Relaxed structures from a DFT study of these cases:
- N on O's site with added H near the interface of amorphous Al2O3 on bixbyite In2O3(001)
- N on O's site near the interface of amorphous Al2O3 on bixbyite In2O3(001)

They can include metastable forms and reference structures, such as a clean host or a free molecule. Learned potentials proposed many of the starting structures, and made any amorphous part.

A periodic cell (Al44HIn48NO137, charge +4), relaxed in r2SCAN:
231
Lattice="10.1571 0 0 0 10.1571 0 0 0 26.5713" pbc="T T T"
O 9.722 3.261 0.025
O 2.799 4.417 0.042
O 6.618 4.048 0.14
O 3.906 9.312 0.305
In 2.648 7.713 0.948
In 10.14 4.996 1.075
In 0.207 9.769 1.054
In 7.937 2.666 1.172
In 5.316 5.369 1.22
In 7.585 7.715 1.157
In 5.282 0.444 1.293
In 2.772 2.597 1.273
O 1.231 6.339 2.021
O 9.329 1.21 2.062
O 6.327 9.045 2.161
O 4.259 3.917 2.272
O 3.991 6.714 2.308
O 1.718 9.085 2.4
O 1.378 3.63 2.455
O 8.769 4.121 2.501
O 6.775 6.276 2.511
O 9.09 8.606 2.454
O 3.702 1.206 2.581
O 6.539 1.671 2.603
In 7.856 0.07 3.35
In 2.708 5.168 3.292
In 10.019 2.655 3.65
In 0.495 7.699 3.631
In 5.524 7.696 3.673
In 4.974 2.59 3.793
In 2.674 0.062 4.01
In 7.792 5.202 4.066
O 8.784 1.246 4.846
O 1.378 1.684 4.765
O 6.468 3.642 4.835
O 1.736 6.3 4.81
O 9.12 6.774 4.789
O 4.013 8.651 4.755
O 3.687 4.095 4.936
O 6.799 9.15 4.858
O 9.234 3.991 5.239
O 6.34 6.41 5.232
O 1.25 9.065 5.198
O 4.107 1.27 5.275
In 0.156 0.456 6.215
In 2.671 2.646 6.184
In 7.797 2.66 6.225
In 5.24 4.896 6.218
In 0.156 5.554 6.212
In 2.681 7.723 6.2
In 7.77 7.753 6.216
In 5.24 9.918 6.222
O 6.36 1.328 7.18
O 1.264 4.013 7.19
O 4.104 6.377 7.195
O 9.192 9.087 7.182
O 8.73 6.317 7.545
O 3.639 9.153 7.538
O 1.697 1.238 7.562
O 9.114 1.703 7.631
O 6.744 4.109 7.55
O 1.327 6.796 7.616
O 6.417 8.714 7.63
N 3.858 3.496 7.874
In 7.765 0.128 8.407
H 3.306 2.923 8.52
In 2.645 5.284 8.474
In 0.475 2.682 8.769
In 5.649 2.659 8.805
In 4.868 7.777 8.764
In 9.944 7.759 8.77
In 2.657 0.118 9.091
In 7.758 5.243 9.102
O 4.019 1.713 9.937
O 9.099 3.657 9.865
O 6.411 6.813 9.859
O 1.32 8.736 9.886
O 8.723 9.198 9.949
O 6.807 1.26 9.951
O 1.686 4.115 9.994
O 3.624 6.41 9.976
O 1.262 1.348 10.342
O 6.376 4.057 10.319
O 9.18 6.428 10.336
O 4.084 9.16 10.32
In 7.796 2.716 11.299
In 0.13 4.882 11.313
In 5.238 5.604 11.293
In 2.672 7.831 11.319
In 7.725 7.785 11.299
In 0.12 9.992 11.311
In 5.182 0.521 11.354
In 2.652 2.674 11.374
O 4.119 4.038 12.173
O 6.284 9.134 12.245
O 1.222 6.44 12.337
O 9.19 1.378 12.372
O 6.416 1.816 12.627
O 6.781 6.373 12.642
O 8.751 4.127 12.662
O 4.019 6.885 12.691
O 9.093 8.762 12.663
O 1.679 9.21 12.667
O 3.619 1.321 12.85
O 1.351 3.66 12.775
In 7.686 0.155 13.423
In 2.714 5.288 13.388
In 4.92 2.775 13.843
In 0.424 7.75 13.815
In 9.981 2.746 13.941
In 5.471 7.784 13.935
In 7.869 5.324 14.168
In 2.531 0.105 14.292
O 3.874 4.346 14.827
O 8.9 7.027 14.897
O 6.967 8.982 14.873
O 4.135 9.095 15.015
O 1.056 1.458 15.113
O 6.701 3.602 15.076
O 8.668 1.156 15.194
O 5.8 1.27 15.179
O 2.082 6.336 15.23
O 6.102 6.191 15.283
O 9.343 4.204 15.368
O 1.081 8.948 15.45
Al 7.247 2.032 15.795
Al 7.978 8.122 15.971
Al 4.743 0.213 16.087
Al 10.118 0.221 16.115
O 3.331 1.246 16.303
Al 5.991 4.747 16.263
Al 3.067 5.007 16.292
O 1.614 3.941 16.444
Al 1.675 7.39 16.652
Al 1.885 2.146 16.771
Al 0.05 4.812 16.772
O 9.093 9.112 16.936
O 4.601 4.133 17.153
O 0.119 6.559 17.204
O 7.01 7.641 17.347
O 7.445 4.897 17.376
O 5.619 9.994 17.533
O 0.58 1.14 17.555
O 7.303 2.122 17.556
O 2.967 6.271 17.592
O 1.393 8.585 17.994
Al 7.991 3.52 18.443
O 9.763 4.009 18.384
Al 7.444 6.324 18.396
Al 9.802 8.175 18.363
O 2.38 2.852 18.523
Al 5.84 8.439 18.502
Al 4.111 3.252 18.589
Al 6.5 0.894 18.712
O 4.142 8.229 18.943
Al 0.69 0.752 19.295
Al 3.72 6.437 19.301
O 5.943 6.551 19.258
Al 2.539 8.791 19.294
O 4.973 1.863 19.376
O 8.755 6.979 19.433
Al 1.052 3.613 19.485
O 6.805 9.458 19.579
O 9.701 9.553 19.637
O 6.888 3.986 19.724
O 4.16 4.617 19.695
O 2.391 0.318 19.763
O 7.676 1.509 20.038
O 2.134 7.283 20.111
O 0.228 2.212 20.228
O 1.775 4.743 20.647
Al 5.855 5.334 20.614
Al 8.194 9.903 20.66
Al 3.886 1.034 20.752
Al 6.447 2.612 20.913
O 4.325 6.375 21.19
Al 8.443 6.836 21.241
Al 1.471 6.34 21.429
O 3.034 2.445 21.521
Al 3.571 4.238 21.456
Al 9.23 2.325 21.64
O 5.502 1.236 21.715
O 5.377 3.963 21.78
O 7.163 5.783 21.763
O 7.855 8.439 21.79
O 3.67 9.507 21.752
O 9.928 6.17 21.975
O 9.102 0.587 22.055
O 7.71 3.033 22.114
Al 3.929 7.757 22.178
O 0.155 3.403 22.613
O 2.288 7.304 22.735
Al 1.846 2.804 22.909
O 1.44 0.953 23.009
Al 6.773 4.262 23.107
O 2.803 4.466 23.053
Al 2.892 10.15 23.188
Al 6.938 8.367 23.321
Al 10.097 0.079 23.409
Al 5.674 1.197 23.448
Al 9.834 4.974 23.381
O 5.194 7.862 23.475
O 0.048 8.562 23.948
O 6.874 10.066 23.99
O 4.074 0.884 24.134
O 8.292 4.719 24.148
O 6.08 2.742 24.163
O 5.894 5.363 24.282
O 0.826 5.793 24.525
O 7.848 7.381 24.451
Al 1.691 7.629 24.463
O 2.523 9.23 24.603
O 1.688 3.07 24.702
O 9.466 1.056 24.827
Al 2.419 4.835 24.787
Al 4.903 6.694 24.854
O 3.155 6.642 25.204
Al 7.385 5.77 25.298
Al 7.881 0.396 25.381
Al 9.371 7.794 25.383
Al 0.498 2.179 25.604
Al 3.245 0.336 25.731
Al 5.507 2.941 25.799
O 4.108 4.391 25.835
O 5.998 6.803 26.327
O 0.865 8.002 26.278
O 8.553 9.179 26.325
O 6.853 1.349 26.42
O 1.616 1.062 26.546
O 4.262 1.807 26.502
O 8.755 6.336 26.526

A periodic cell (Al44HIn48NO137, charge +2), relaxed in r2SCAN:
231
Lattice="10.1571 0 0 0 10.1571 0 0 0 26.5713" pbc="T T T"
O 9.713 3.256 0.02
O 2.787 4.401 0.021
O 6.617 4.046 0.131
O 3.893 9.303 0.309
In 2.63 7.716 0.97
In 10.133 4.986 1.09
In 0.195 9.767 1.063
In 7.928 2.661 1.18
In 5.309 5.367 1.22
In 7.578 7.707 1.167
In 5.264 0.437 1.31
In 2.764 2.597 1.276
O 1.218 6.342 2.023
O 9.319 1.208 2.057
O 4.253 3.908 2.25
O 6.316 9.037 2.16
O 3.982 6.708 2.304
O 1.364 3.636 2.443
O 1.706 9.093 2.404
O 8.751 4.122 2.495
O 6.764 6.27 2.511
O 9.081 8.606 2.453
O 3.685 1.205 2.579
O 6.524 1.667 2.601
In 2.701 5.169 3.307
In 7.846 0.07 3.365
In 10.013 2.661 3.669
In 0.485 7.705 3.654
In 5.518 7.688 3.698
In 4.956 2.602 3.808
In 2.666 0.081 4.036
In 7.775 5.197 4.086
O 4.001 8.657 4.746
O 8.785 1.247 4.841
O 1.38 1.706 4.771
O 6.457 3.634 4.836
O 1.725 6.313 4.809
O 9.103 6.78 4.785
O 3.68 4.108 4.911
O 6.788 9.144 4.853
O 9.225 4.001 5.216
O 6.327 6.395 5.241
O 1.244 9.077 5.199
O 4.099 1.277 5.272
In 0.163 0.471 6.238
In 2.671 2.685 6.225
In 7.805 2.671 6.239
In 0.145 5.558 6.231
In 2.682 7.733 6.218
In 7.759 7.754 6.234
In 5.236 9.936 6.239
In 5.228 4.867 6.273
O 6.377 1.331 7.163
O 1.212 4.022 7.197
O 4.113 6.407 7.181
O 9.189 9.095 7.169
O 6.815 4.128 7.539
O 8.736 6.34 7.548
O 3.636 9.177 7.534
O 1.705 1.244 7.568
O 9.123 1.706 7.633
O 1.336 6.804 7.617
O 6.411 8.723 7.627
N 3.923 3.542 7.824
In 7.763 0.141 8.416
H 3.426 2.95 8.498
In 2.662 5.258 8.461
In 0.48 2.694 8.78
In 5.66 2.685 8.806
In 4.862 7.781 8.772
In 9.956 7.773 8.775
In 2.675 0.144 9.117
In 7.774 5.25 9.114
O 6.42 6.822 9.841
O 6.814 1.271 9.95
O 9.107 3.661 9.874
O 1.33 8.748 9.885
O 8.73 9.201 9.938
O 4.007 1.715 9.96
O 1.694 4.119 9.999
O 3.627 6.397 9.972
O 1.246 1.358 10.349
O 6.39 4.07 10.325
O 9.199 6.434 10.331
O 4.093 9.148 10.316
In 5.185 0.533 11.346
In 7.8 2.721 11.309
In 0.141 4.885 11.322
In 5.252 5.614 11.297
In 2.679 7.831 11.317
In 7.726 7.794 11.297
In 0.115 9.999 11.317
In 2.663 2.675 11.378
O 4.127 4.049 12.179
O 6.282 9.142 12.236
O 1.232 6.444 12.343
O 9.19 1.385 12.39
O 6.416 1.826 12.63
O 6.802 6.374 12.617
O 8.765 4.137 12.667
O 4.028 6.895 12.694
O 9.091 8.774 12.653
O 1.677 9.207 12.665
O 1.367 3.665 12.788
O 3.614 1.33 12.871
In 7.675 0.155 13.431
In 2.731 5.296 13.397
In 4.927 2.786 13.843
In 0.4 7.749 13.814
In 5.496 7.787 13.939
In 9.983 2.761 13.951
In 7.882 5.344 14.175
In 2.532 0.1 14.288
O 3.916 4.378 14.842
O 8.924 7.011 14.913
O 6.957 9.008 14.882
O 4.137 9.104 15.025
O 1.061 1.456 15.116
O 6.718 3.62 15.064
O 8.671 1.163 15.207
O 5.788 1.316 15.195
O 2.082 6.327 15.241
O 6.129 6.222 15.277
O 9.349 4.194 15.391
O 1.09 8.947 15.446
Al 7.251 2.055 15.789
Al 7.965 8.106 15.938
Al 4.749 0.235 16.075
Al 10.113 0.214 16.108
Al 5.96 4.768 16.206
O 3.332 1.248 16.339
Al 3.076 5.014 16.295
O 1.635 3.944 16.462
Al 1.694 7.397 16.648
Al 1.883 2.148 16.765
Al 0.076 4.83 16.761
O 9.099 9.091 16.922
O 4.613 4.128 17.162
O 0.169 6.556 17.266
O 7.414 4.915 17.367
O 7.005 7.679 17.358
O 5.619 10.035 17.536
O 0.573 1.14 17.552
O 7.322 2.131 17.563
O 3.029 6.298 17.581
O 1.411 8.607 17.987
Al 9.818 8.135 18.326
Al 7.988 3.561 18.409
O 9.762 4.014 18.382
Al 7.406 6.342 18.374
O 2.384 2.827 18.546
Al 5.842 8.487 18.47
Al 4.108 3.241 18.578
Al 6.523 0.91 18.708
O 4.168 8.259 18.969
O 5.898 6.518 19.242
Al 0.696 0.729 19.277
Al 3.795 6.443 19.269
Al 2.547 8.781 19.286
O 4.993 1.871 19.398
O 8.72 6.965 19.429
Al 1.046 3.597 19.469
O 6.807 9.467 19.577
O 9.709 9.524 19.631
O 6.9 3.967 19.73
O 4.16 4.598 19.699
O 2.394 0.303 19.777
O 7.694 1.493 20.069
O 2.161 7.272 20.107
O 0.23 2.189 20.219
Al 5.853 5.303 20.606
Al 8.204 9.879 20.648
Al 3.882 1.024 20.747
O 1.763 4.721 20.65
Al 6.436 2.593 20.907
O 4.333 6.352 21.203
Al 8.433 6.818 21.223
Al 3.561 4.231 21.444
Al 1.47 6.33 21.404
O 3.032 2.429 21.53
Al 9.201 2.299 21.599
O 5.494 1.218 21.722
O 5.371 3.943 21.783
O 7.158 5.765 21.759
O 7.848 8.42 21.786
O 3.671 9.495 21.762
O 9.924 6.161 21.959
O 9.102 0.565 22.054
O 7.694 3.009 22.124
Al 3.919 7.741 22.166
O 0.133 3.382 22.592
O 2.275 7.294 22.726
Al 1.827 2.793 22.89
O 1.437 0.94 23.016
O 2.793 4.453 23.047
Al 6.766 4.249 23.101
Al 2.891 10.14 23.19
Al 6.931 8.353 23.316
Al 10.092 0.071 23.409
Al 9.825 4.959 23.36
Al 5.669 1.187 23.45
O 5.186 7.851 23.472
O 0.04 8.554 23.95
O 6.868 10.053 23.992
O 4.071 0.868 24.142
O 8.287 4.711 24.142
O 6.07 2.731 24.169
O 5.891 5.352 24.276
O 7.842 7.372 24.45
O 0.813 5.781 24.511
Al 1.684 7.615 24.456
O 2.518 9.217 24.603
O 1.666 3.062 24.686
O 9.457 1.046 24.827
Al 2.405 4.825 24.773
Al 4.895 6.679 24.845
O 3.147 6.622 25.182
Al 7.378 5.757 25.297
Al 7.873 0.387 25.383
Al 9.364 7.783 25.385
Al 0.488 2.173 25.6
Al 3.236 0.326 25.734
Al 5.505 2.927 25.806
O 4.107 4.379 25.834
O 5.988 6.794 26.319
O 0.86 7.99 26.275
O 8.545 9.17 26.324
O 6.845 1.345 26.418
O 1.608 1.057 26.538
O 4.255 1.796 26.504
O 8.746 6.329 26.526

A periodic cell (Al44HIn48NO137), relaxed in r2SCAN:
231
Lattice="10.1571 0 0 0 10.1571 0 0 0 26.5713" pbc="T T T"
O 6.489 4.042 0.119
O 1.964 4.53 0.251
O 3.881 9.488 0.345
In 2.677 7.784 0.942
In 7.877 2.707 1.106
In 0.088 4.975 1.063
In 7.602 7.769 1.129
In 0.214 9.845 1.053
In 5.292 0.59 1.245
In 2.711 2.807 1.225
In 5.343 5.448 1.247
O 9.316 1.255 2.08
O 1.199 6.454 2.127
O 6.312 9.112 2.122
O 4.2 4.052 2.231
O 4.005 6.809 2.329
O 1.721 9.19 2.404
O 3.666 1.359 2.548
O 8.741 4.151 2.459
O 6.79 6.356 2.51
O 9.074 8.675 2.454
O 6.505 1.756 2.62
O 1.371 3.65 2.664
In 7.829 0.136 3.316
In 2.65 5.262 3.31
In 0.481 7.783 3.636
In 9.98 2.687 3.665
In 5.516 7.781 3.656
In 4.915 2.694 3.768
In 2.658 0.188 3.989
In 7.788 5.236 4.037
O 4.004 8.765 4.737
O 1.352 1.735 4.835
O 6.447 3.695 4.812
O 9.095 6.832 4.78
O 6.79 9.203 4.843
O 8.755 1.281 4.856
O 3.641 4.151 4.909
O 1.723 6.381 4.868
O 9.213 4.048 5.223
O 6.315 6.452 5.219
O 1.25 9.137 5.197
O 4.094 1.379 5.309
In 0.167 0.517 6.224
In 7.801 2.708 6.216
In 2.675 2.759 6.238
In 5.236 4.922 6.229
In 0.131 5.612 6.194
In 2.674 7.812 6.198
In 7.749 7.791 6.202
In 5.226 9.976 6.201
O 6.383 1.336 7.156
O 1.224 4.071 7.195
O 4.078 6.503 7.171
O 9.192 9.128 7.163
O 6.883 4.11 7.543
O 8.723 6.379 7.547
O 3.638 9.243 7.538
O 1.745 1.326 7.586
O 9.134 1.724 7.639
O 1.301 6.866 7.615
O 6.408 8.748 7.618
N 4.121 3.798 7.804
In 7.774 0.148 8.392
H 4.546 4.48 8.447
In 2.552 5.321 8.436
In 4.854 7.798 8.743
In 5.628 2.598 8.775
In 0.492 2.706 8.776
In 9.928 7.795 8.765
In 2.678 0.17 9.114
In 7.776 5.232 9.089
O 6.404 6.811 9.829
O 9.107 3.648 9.885
O 1.324 8.757 9.887
O 8.719 9.203 9.94
O 6.81 1.235 9.955
O 4.021 1.695 9.966
O 1.68 4.139 9.995
O 3.613 6.38 9.955
O 6.367 4.043 10.297
O 9.187 6.426 10.329
O 4.087 9.131 10.319
O 1.245 1.361 10.359
In 2.679 2.681 11.344
In 7.776 2.703 11.292
In 0.122 4.871 11.32
In 5.245 5.593 11.274
In 2.676 7.814 11.304
In 7.716 7.78 11.28
In 0.117 9.991 11.313
In 5.179 0.508 11.354
O 4.134 4.028 12.169
O 6.278 9.117 12.245
O 1.225 6.424 12.343
O 9.174 1.362 12.385
O 6.415 1.802 12.643
O 6.796 6.353 12.606
O 9.089 8.757 12.643
O 8.743 4.109 12.653
O 4.025 6.865 12.681
O 1.677 9.184 12.668
O 1.353 3.639 12.759
O 3.614 1.298 12.86
In 7.672 0.121 13.439
In 2.727 5.265 13.38
In 0.395 7.733 13.806
In 4.916 2.732 13.866
In 9.987 2.723 13.929
In 5.509 7.738 13.936
In 7.865 5.308 14.159
In 2.559 0.057 14.293
O 3.814 4.247 14.814
O 8.912 6.982 14.88
O 6.973 8.957 14.895
O 4.154 9.029 15.01
O 1.061 1.408 15.09
O 6.712 3.567 15.09
O 8.678 1.121 15.209
O 5.796 1.234 15.211
O 2.128 6.288 15.242
O 9.337 4.164 15.344
O 6.099 6.143 15.259
O 1.101 8.9 15.451
Al 7.247 1.996 15.79
Al 7.998 8.074 15.959
Al 4.776 0.126 16.096
Al 10.134 0.175 16.102
O 3.341 1.156 16.275
Al 6.027 4.737 16.263
Al 3.054 4.931 16.283
O 1.6 3.87 16.421
Al 1.915 2.089 16.731
Al 0.055 4.777 16.726
Al 1.676 7.313 16.662
O 9.135 9.063 16.934
O 4.629 4.089 17.122
O 0.118 6.509 17.205
O 7.465 4.872 17.395
O 7.064 7.598 17.364
O 0.627 1.08 17.539
O 7.303 2.057 17.557
O 2.861 6.129 17.633
O 5.579 9.889 17.589
O 1.468 8.509 18.025
O 9.766 3.938 18.323
Al 8.003 3.468 18.415
Al 7.593 6.315 18.406
Al 9.871 8.13 18.366
O 2.451 2.775 18.473
Al 4.172 3.198 18.561
Al 5.859 8.293 18.581
Al 6.516 0.808 18.717
O 4.146 7.999 18.986
Al 0.76 0.703 19.276
O 5.016 1.812 19.38
Al 1.097 3.588 19.359
Al 3.374 6.228 19.39
O 6.208 6.589 19.402
Al 2.601 8.718 19.355
O 8.904 6.948 19.453
O 6.823 9.402 19.605
O 9.747 9.53 19.616
O 6.934 3.907 19.721
O 4.288 4.566 19.656
O 2.462 0.27 19.767
O 7.723 1.444 20.037
O 0.306 2.19 20.173
O 1.884 4.869 20.272
O 2.109 7.32 20.296
Al 5.947 5.311 20.597
Al 8.241 9.832 20.662
Al 3.939 1.016 20.771
Al 6.495 2.565 20.914
O 4.295 6.267 21.216
Al 8.571 6.783 21.256
Al 3.692 4.248 21.421
O 3.108 2.481 21.512
Al 9.27 2.27 21.564
Al 1.665 6.169 21.638
O 5.544 1.224 21.733
O 7.313 5.676 21.736
O 5.452 3.945 21.788
O 7.904 8.371 21.8
O 3.746 9.501 21.772
O 9.175 0.539 22.018
O 10.056 6.119 22.003
O 7.765 2.95 22.105
Al 3.996 7.725 22.192
O 0.156 3.393 22.506
O 2.509 4.682 22.709
Al 1.837 2.861 22.815
O 1.5 0.978 22.939
O 2.405 7.359 22.859
Al 6.942 4.241 23.082
Al 2.943 0.004 23.2
Al 6.951 8.299 23.341
Al 0.013 0.083 23.398
Al 9.959 4.958 23.402
Al 5.74 1.194 23.477
O 5.226 7.748 23.487
O 0.117 8.578 23.948
O 6.91 10.028 23.978
O 4.118 0.93 24.122
O 6.173 2.737 24.163
O 8.435 4.674 24.169
O 6.128 5.399 24.165
O 7.956 7.379 24.433
Al 1.763 7.715 24.536
O 1.673 3.152 24.597
O 0.858 5.882 24.559
O 2.502 9.363 24.657
O 9.503 1.064 24.779
Al 4.838 6.373 24.884
Al 2.337 4.877 25.133
O 4.119 4.599 25.307
Al 7.493 5.799 25.261
Al 7.934 0.364 25.37
O 3.143 6.825 25.441
Al 9.456 7.778 25.388
Al 0.479 2.261 25.569
Al 5.28 3.285 25.571
Al 3.238 0.487 25.747
O 6.027 6.749 26.283
O 0.884 8.084 26.319
O 8.617 9.157 26.298
O 4.231 2.024 26.431
O 1.603 1.183 26.525
O 6.952 1.185 26.513
O 9.598 3.237 26.547
O 8.797 6.349 26.538

A periodic cell (Al44HIn48NO137), relaxed in r2SCAN:
231
Lattice="10.1571 0 0 0 10.1571 0 0 0 26.5713" pbc="T T T"
O 6.509 4.045 0.102
O 1.968 4.524 0.251
O 3.889 9.475 0.336
In 2.685 7.773 0.946
In 7.886 2.7 1.11
In 0.094 4.963 1.074
In 7.609 7.758 1.136
In 0.224 9.833 1.056
In 5.297 0.576 1.245
In 2.72 2.796 1.216
In 5.358 5.439 1.248
O 9.328 1.244 2.077
O 1.209 6.442 2.132
O 6.314 9.097 2.128
O 4.216 4.034 2.204
O 4.015 6.795 2.325
O 1.729 9.174 2.405
O 3.667 1.344 2.529
O 8.747 4.138 2.467
O 6.802 6.342 2.517
O 9.084 8.66 2.457
O 6.515 1.743 2.616
O 1.381 3.64 2.653
In 7.835 0.121 3.309
In 2.666 5.247 3.308
In 0.488 7.763 3.647
In 10.01 2.673 3.666
In 5.525 7.751 3.671
In 4.921 2.687 3.756
In 2.674 0.165 3.987
In 7.793 5.222 4.056
O 8.778 1.26 4.842
O 1.379 1.721 4.848
O 6.452 3.675 4.822
O 9.11 6.812 4.8
O 4.011 8.723 4.751
O 6.804 9.186 4.844
O 3.659 4.145 4.874
O 1.731 6.359 4.875
O 9.238 4.037 5.22
O 6.317 6.421 5.24
O 1.259 9.113 5.202
O 4.117 1.322 5.252
In 0.164 0.498 6.214
In 7.83 2.698 6.176
In 0.168 5.588 6.222
In 2.681 7.772 6.208
In 7.753 7.774 6.2
In 5.237 9.969 6.191
In 2.729 2.71 6.267
In 5.201 4.875 6.272
O 6.409 1.35 7.125
O 1.219 4.047 7.221
O 4.12 6.487 7.187
O 9.19 9.122 7.173
O 6.943 4.167 7.512
O 3.635 9.226 7.544
O 1.671 1.266 7.597
O 9.107 1.729 7.647
O 8.748 6.39 7.557
O 6.408 8.759 7.619
O 1.358 6.819 7.661
N 4.032 3.61 7.765
In 7.757 0.161 8.386
In 2.719 5.219 8.441
In 5.755 2.774 8.665
In 4.854 7.817 8.74
In 9.95 7.787 8.749
In 0.473 2.721 8.762
In 2.578 0.109 9.078
H 3.626 2.533 9.067
In 7.793 5.286 9.098
O 3.821 1.843 9.794
O 6.402 6.85 9.838
O 6.706 1.292 9.927
O 9.099 3.668 9.89
O 1.295 8.744 9.918
O 8.698 9.23 9.943
O 1.683 4.139 10.028
O 3.621 6.442 9.974
O 6.392 4.093 10.304
O 9.186 6.458 10.346
O 4.053 9.248 10.323
O 1.2 1.361 10.378
In 5.195 0.537 11.343
In 7.769 2.73 11.29
In 0.116 4.897 11.319
In 5.226 5.613 11.262
In 2.673 7.842 11.319
In 7.709 7.801 11.285
In 0.08 10.001 11.322
In 2.578 2.688 11.416
O 4.107 4.035 12.156
O 6.27 9.138 12.246
O 9.137 1.379 12.395
O 1.219 6.444 12.353
O 6.393 1.826 12.625
O 6.777 6.371 12.608
O 8.73 4.129 12.656
O 4.016 6.886 12.689
O 9.072 8.772 12.66
O 1.661 9.204 12.674
O 3.618 1.303 12.795
O 1.318 3.671 12.812
In 2.72 5.29 13.387
In 7.652 0.134 13.454
In 0.384 7.745 13.814
In 9.949 2.734 13.95
In 4.907 2.754 13.854
In 5.504 7.744 13.939
In 7.848 5.323 14.159
In 2.55 0.066 14.29
O 3.793 4.244 14.81
O 8.9 6.991 14.882
O 6.961 8.963 14.904
O 4.148 9.046 14.993
O 1.05 1.413 15.081
O 6.695 3.575 15.087
O 8.666 1.134 15.214
O 5.793 1.238 15.185
O 2.13 6.298 15.248
O 6.081 6.147 15.263
O 9.308 4.173 15.357
O 1.097 8.907 15.455
Al 7.232 2.008 15.791
Al 7.992 8.081 15.966
Al 4.775 0.134 16.086
Al 10.131 0.177 16.104
O 3.337 1.169 16.247
Al 6.022 4.744 16.273
Al 3.043 4.931 16.286
O 1.584 3.874 16.415
Al 1.91 2.096 16.727
Al 0.04 4.78 16.733
Al 1.671 7.311 16.672
O 9.129 9.069 16.936
O 4.619 4.091 17.119
O 0.108 6.512 17.203
O 7.458 4.874 17.399
O 7.058 7.598 17.367
O 0.628 1.082 17.535
O 7.284 2.063 17.554
O 2.846 6.123 17.638
O 5.572 9.892 17.58
O 1.462 8.509 18.029
O 9.757 3.937 18.325
Al 7.995 3.465 18.42
Al 7.59 6.317 18.412
Al 9.865 8.135 18.371
O 2.446 2.779 18.463
Al 4.167 3.199 18.563
Al 5.849 8.29 18.583
Al 6.505 0.809 18.716
O 4.138 7.994 18.98
Al 0.758 0.705 19.276
O 5.006 1.808 19.373
Al 1.093 3.59 19.357
Al 3.353 6.217 19.398
O 6.205 6.592 19.404
Al 2.598 8.717 19.36
O 8.902 6.951 19.455
O 6.813 9.403 19.602
O 9.74 9.536 19.614
O 6.925 3.909 19.721
O 4.284 4.563 19.659
O 2.459 0.271 19.764
O 7.717 1.446 20.026
O 0.306 2.192 20.171
O 1.877 4.88 20.255
O 2.102 7.323 20.301
Al 5.944 5.315 20.601
Al 8.234 9.835 20.661
Al 3.94 1.014 20.772
Al 6.498 2.566 20.916
O 4.292 6.264 21.216
Al 8.572 6.784 21.261
Al 3.7 4.244 21.426
O 3.109 2.48 21.509
Al 9.278 2.27 21.57
Al 1.664 6.168 21.643
O 5.548 1.222 21.729
O 7.314 5.676 21.734
O 5.455 3.944 21.79
O 7.903 8.372 21.799
O 3.746 9.498 21.766
O 9.173 0.539 22.015
O 10.056 6.116 22.004
O 7.771 2.951 22.098
Al 3.998 7.722 22.196
O 0.161 3.393 22.505
O 2.506 4.681 22.697
Al 1.84 2.858 22.816
O 1.499 0.973 22.933
O 2.406 7.358 22.86
Al 6.947 4.237 23.084
Al 2.941 10.155 23.196
Al 6.954 8.292 23.346
Al 0.012 0.078 23.396
Al 9.961 4.955 23.406
Al 5.744 1.186 23.475
O 5.229 7.744 23.487
O 0.117 8.574 23.948
O 6.915 10.023 23.978
O 4.12 0.923 24.112
O 6.178 2.732 24.156
O 8.438 4.666 24.169
O 6.131 5.396 24.162
O 7.959 7.367 24.434
Al 1.764 7.711 24.54
O 1.677 3.149 24.594
O 0.862 5.878 24.557
O 2.504 9.358 24.653
O 9.505 1.06 24.776
Al 4.842 6.365 24.886
Al 2.342 4.875 25.139
O 4.123 4.59 25.3
Al 7.494 5.784 25.27
Al 7.939 0.358 25.373
O 3.146 6.816 25.438
Al 9.457 7.77 25.39
Al 0.485 2.255 25.569
Al 5.288 3.279 25.569
Al 3.245 0.478 25.743
O 6.031 6.742 26.282
O 0.89 8.075 26.317
O 8.622 9.15 26.3
O 4.242 2.013 26.42
O 1.611 1.174 26.518
O 6.956 1.181 26.512
O 9.604 3.23 26.547
O 8.802 6.341 26.541
